Relaxed surfaces of Ca6FeN5 (Pbcm)

Miller indices refer to the conventional cell with roughly a = 10.8 Å, b = 6.2 Å, c = 12.2 Å. A slab's termination, or an adsorbate's site, needn't be the most stable one. Unless it was free, the lattice is the bulk crystal's, which may come from another functional.

A (101) slab (48 Ca, 8 Fe and 40 N atoms), relaxed in r2SCAN:
96
Lattice="6.2194 0 0 0 16.2415 0 0 0 29.8783" pbc="T T F"
Ca 0.583 5.319 7.597
Ca 1.131 13.459 7.581
Ca 1.809 1.624 7.929
Ca 6.125 9.749 7.928
N 1.398 7.492 8.016
N 0.32 15.618 8.01
N 2.288 3.962 8.307
N 5.653 12.09 8.305
Ca 3.492 6.034 8.454
Ca 4.44 14.166 8.459
Fe 5.479 0.523 8.857
Fe 2.455 8.644 8.858
N 3.692 0.604 9.044
N 4.242 8.735 9.046
Ca 4.217 3.093 9.435
Ca 3.71 11.223 9.424
N 5.428 5.172 9.493
N 2.5 13.296 9.486
N 0.191 1.524 10.01
Ca 6.148 7.449 9.964
N 1.511 9.649 10.005
Ca 1.783 15.575 9.976
Ca 1.092 3.77 10.315
Ca 0.649 11.914 10.279
Ca 4.289 0.76 11.536
Ca 3.646 8.885 11.522
N 3.269 3.054 11.783
N 4.565 11.185 11.791
Ca 4.864 5.23 11.882
Ca 3.098 13.369 11.897
N 5.524 7.523 12.284
N 2.442 15.642 12.285
Ca 1.189 1.455 12.362
Ca 0.551 9.555 12.357
N 0.603 4.019 12.854
Fe 2.395 4.086 12.945
Fe 5.571 12.171 12.893
N 1.144 12.236 12.954
Ca 1.166 6.671 13.502
Ca 0.586 14.772 13.514
N 5.553 0.592 13.598
N 2.401 8.711 13.591
Ca 4.892 2.867 13.952
Ca 3.071 11.008 13.962
N 3.393 5.077 14.056
N 4.687 13.196 14.056
Ca 4.272 7.397 14.282
Ca 3.697 15.491 14.314
Ca 1.162 4.276 15.596
Ca 0.588 12.423 15.564
N 0.284 6.596 15.822
N 1.577 14.718 15.823
Ca 6.181 0.665 15.916
Ca 1.782 8.806 15.926
N 5.511 2.962 16.288
N 2.443 11.081 16.28
Ca 4.275 5.002 16.376
Ca 3.696 13.142 16.364
Fe 5.505 7.587 16.934
N 4.254 15.678 16.924
N 3.712 7.654 17.025
Fe 2.461 15.744 16.985
Ca 3.661 2.118 17.521
Ca 4.299 10.218 17.516
N 2.414 4.15 17.594
N 5.552 12.273 17.594
Ca 1.755 6.443 17.997
Ca 6.208 14.545 17.982
N 1.455 0.488 18.087
N 0.159 8.62 18.095
Ca 1.18 10.913 18.342
Ca 0.536 2.788 18.356
Ca 4.201 7.903 19.564
Ca 3.758 16.001 19.599
N 4.621 2.024 19.874
Ca 3.039 4.224 19.914
N 3.3 10.149 19.868
Ca 4.893 12.34 19.903
N 2.318 6.501 20.386
Ca 1.107 8.58 20.443
N 5.61 14.619 20.393
Ca 0.6 0.45 20.454
N 1.133 2.938 20.832
N 0.582 11.069 20.834
Fe 5.564 3.029 21.021
Fe 2.369 11.15 21.021
Ca 0.382 5.639 21.424
Ca 1.33 13.748 21.419
N 5.398 7.711 21.572
N 2.543 15.824 21.573
N 4.507 4.182 21.863
Ca 4.919 10.049 21.949
N 3.43 12.297 21.868
Ca 3.015 1.924 21.95
Ca 3.693 6.354 22.281
Ca 4.241 14.456 22.297

A (012) slab (72 Ca, 12 Fe and 60 N atoms), relaxed in r2SCAN:
144
Lattice="10.742 0 0 0 17.4103 0 0 0 28.8837" pbc="T T F"
Ca 8.067 2.837 7.675
N 8.07 0.554 8.38
Ca 8.068 10.606 8.389
N 6.585 8.451 8.708
N 9.547 8.458 8.709
Ca 5.817 5.72 8.813
Ca 10.321 5.733 8.798
Ca 0.476 10.165 8.851
Ca 4.919 10.161 8.85
N 9.808 3.482 9.039
N 6.335 3.472 9.053
Fe 8.066 7.707 9.07
N 6.261 12.031 9.095
N 9.88 12.037 9.09
Fe 8.068 16.427 9.119
Ca 5.938 1.076 9.195
Ca 10.205 1.08 9.18
Ca 0.504 13.982 9.155
Ca 4.889 13.973 9.174
Ca 8.066 13.525 9.538
Ca 2.696 0.312 9.708
N 6.596 15.705 9.698
N 9.537 15.696 9.697
N 2.688 15.37 9.979
N 8.066 6.455 10.267
Ca 8.075 3.99 10.554
N 1.05 6.107 10.654
N 4.36 6.076 10.674
Ca 2.692 8.261 10.693
Ca 0.601 3.497 10.86
Ca 4.81 3.486 10.889
N 0.915 1.063 11.067
N 4.471 1.063 11.07
Fe 2.698 5.493 11.061
Ca 5.963 7.933 11.078
Ca 10.16 7.94 11.07
N 0.922 9.796 11.18
N 4.467 9.788 11.166
Fe 2.691 14.102 11.208
Ca 5.956 11.748 11.382
Ca 10.189 11.757 11.372
Ca 0.522 16.107 11.44
Ca 4.863 16.116 11.448
Ca 2.713 11.256 11.747
N 4.332 13.562 11.725
N 1.057 13.563 11.756
Ca 8.057 15.697 11.878
N 8.061 13.21 12.125
N 2.701 4.192 12.298
Ca 2.696 1.693 12.601
N 9.619 3.886 12.704
N 6.515 3.829 12.774
Ca 8.063 6.137 12.84
Ca 10.222 1.248 13.011
Ca 5.915 1.264 13.052
Ca 0.552 5.695 13.124
Ca 4.845 5.675 13.135
Fe 8.091 3.237 13.371
N 6.295 7.607 13.414
N 9.83 7.617 13.412
Fe 8.077 11.961 13.403
N 6.266 16.306 13.369
N 9.851 16.319 13.365
Ca 0.51 9.527 13.569
Ca 4.85 9.541 13.589
Ca 5.924 13.934 13.628
Ca 10.195 13.944 13.632
Ca 8.053 9.095 14.087
N 6.572 11.286 14.097
N 9.567 11.267 14.127
Ca 2.694 13.47 14.062
N 2.791 11.011 14.263
N 7.951 1.962 14.624
N 1.173 1.706 14.763
N 4.169 1.686 14.79
Ca 2.688 3.879 14.8
Ca 8.046 16.913 14.825
Ca 5.891 3.432 15.298
Ca 10.231 3.447 15.318
Ca 0.546 16.439 15.255
Ca 4.816 16.449 15.257
Fe 2.663 1.013 15.484
N 0.911 5.357 15.476
N 4.446 5.366 15.474
Fe 2.65 9.737 15.517
N 0.889 14.065 15.524
N 4.475 14.077 15.518
Ca 5.896 7.298 15.752
Ca 10.19 7.279 15.764
Ca 4.826 11.709 15.834
Ca 0.519 11.725 15.878
Ca 2.678 6.838 16.048
N 4.225 9.143 16.114
N 1.123 9.087 16.185
Ca 8.045 11.281 16.286
N 8.04 8.781 16.591
N 2.68 17.173 16.762
Ca 2.683 14.687 17.009
Ca 8.03 1.718 17.139
N 9.684 16.821 17.134
N 6.409 16.82 17.161
Ca 5.877 14.268 17.438
Ca 10.219 14.277 17.449
Ca 0.553 1.217 17.515
Ca 4.786 1.224 17.504
N 6.275 3.184 17.721
N 9.819 3.177 17.707
Fe 8.049 16.282 17.68
Ca 0.58 5.034 17.817
Ca 4.779 5.039 17.809
Fe 8.043 7.48 17.827
N 6.27 11.91 17.817
N 9.826 11.91 17.822
Ca 5.931 9.487 17.998
Ca 10.14 9.476 18.028
Ca 8.049 4.712 18.194
N 6.381 6.896 18.213
N 9.691 6.866 18.234
Ca 2.665 8.984 18.334
N 2.673 6.519 18.622
N 8.053 15.014 18.911
Ca 8.045 12.662 19.179
N 1.203 14.689 19.192
N 4.145 14.679 19.189
Ca 2.675 16.859 19.349
Ca 0.536 11.893 19.709
Ca 4.803 11.897 19.691
Ca 5.852 16.409 19.713
Ca 10.237 16.404 19.731
N 0.862 0.937 19.797
N 4.481 0.941 19.792
Fe 2.676 5.265 19.817
N 0.933 9.492 19.85
N 4.406 9.502 19.834
Fe 2.672 13.957 19.768
Ca 5.823 2.811 20.036
Ca 10.266 2.809 20.036
Ca 0.422 7.239 20.089
Ca 4.923 7.254 20.074
N 1.195 4.516 20.179
N 4.157 4.52 20.178
Ca 2.674 2.367 20.498
N 2.67 12.419 20.507
Ca 2.675 10.137 21.213

A (011) slab (48 Ca, 8 Fe and 40 N atoms), relaxed in r2SCAN:
96
Lattice="10.742 0 0 0 13.6776 0 0 0 26.0946" pbc="T T F"
Fe 2.686 12.927 7.698
Ca 8.057 1.16 7.799
Ca 6.131 4.258 8.117
Ca 9.982 4.257 8.117
Ca 5.79 10.776 8.403
Ca 10.325 10.775 8.403
N 1.176 12.416 8.549
N 4.196 12.416 8.549
Ca 2.686 7.39 8.716
N 8.057 12.542 8.809
N 6.383 2.195 8.986
N 9.731 2.195 8.986
N 0.85 8.905 8.991
N 4.522 8.906 8.991
Ca 2.686 10.457 9.025
N 8.057 5.407 9.124
Ca 6.013 7.092 9.37
Ca 10.102 7.092 9.37
N 1.013 5.256 9.554
N 4.359 5.257 9.554
Ca 5.796 0.028 9.725
Ca 10.318 0.028 9.725
Fe 2.686 4.865 10.125
Ca 8.057 3.11 10.285
Fe 8.057 11.649 10.264
Ca 2.686 13.28 10.475
Ca 0.603 2.861 10.619
Ca 4.769 2.861 10.619
N 6.575 11.234 11.046
N 9.539 11.234 11.046
Ca 0.523 9.376 11.24
Ca 4.85 9.375 11.24
Ca 8.057 5.942 11.53
N 2.686 11.046 11.497
N 0.899 0.712 11.678
N 4.474 0.712 11.678
N 2.686 4.046 11.743
N 6.295 7.55 11.696
N 9.819 7.55 11.696
Ca 8.057 9.123 11.853
Ca 0.571 5.694 12.047
Ca 4.802 5.694 12.046
N 6.51 3.806 12.344
N 9.604 3.806 12.345
Ca 0.517 12.233 12.65
Ca 4.855 12.233 12.649
Ca 2.686 1.734 12.855
Fe 2.686 10.231 13.011
Fe 8.057 3.449 13.082
Ca 8.057 11.947 13.238
Ca 5.888 1.446 13.444
Ca 10.226 1.446 13.444
N 1.138 9.874 13.749
N 4.234 9.874 13.749
Ca 5.942 7.986 14.047
Ca 10.173 7.986 14.047
Ca 2.686 4.558 14.241
N 0.924 6.13 14.398
N 4.448 6.13 14.398
N 8.058 9.635 14.35
N 6.27 12.968 14.415
N 9.845 12.968 14.415
N 8.057 2.635 14.596
Ca 2.686 7.738 14.564
Ca 5.893 4.305 14.854
Ca 10.221 4.305 14.854
N 1.204 2.446 15.048
N 4.169 2.446 15.048
Ca 5.974 10.819 15.474
Ca 10.14 10.82 15.474
Ca 8.057 0.4 15.619
Fe 2.686 2.031 15.83
Ca 2.686 10.57 15.809
Fe 8.057 8.815 15.969
Ca 0.426 13.652 16.369
Ca 4.947 13.652 16.368
N 6.385 8.423 16.54
N 9.73 8.424 16.539
Ca 0.641 6.589 16.724
Ca 4.731 6.588 16.724
N 2.686 8.273 16.969
Ca 8.057 3.223 17.069
N 6.221 4.774 17.103
N 9.893 4.775 17.103
N 1.013 11.485 17.107
N 4.36 11.485 17.107
N 2.687 1.139 17.285
Ca 8.057 6.29 17.378
N 6.547 1.264 17.545
N 9.567 1.264 17.544
Ca 0.419 2.905 17.691
Ca 4.954 2.904 17.691
Ca 0.761 9.423 17.976
Ca 4.611 9.423 17.976
Ca 2.687 12.52 18.295
Fe 8.057 0.753 18.395
